Relaxed crystal structures

CdSb2 (P-3m1), relaxed in r2SCAN+D4:
{"group": "P-3m1", "cell": {"a": 4.183, "c": 5.494}, "sites": [["Cd", "1a", 0, 0, 0], ["Sb", "2d", "1/3", "2/3", 0.3401]]}

HgP4 (P-3m1), relaxed in r2SCAN+D4:
{"group": "P-3m1", "cell": {"a": 3.265, "c": 12.116}, "sites": [["Hg", "1a", 0, 0, 0], ["P", "2d", "1/3", "2/3", 0.2602], ["P", "2d", "1/3", "2/3", 0.6387]]}
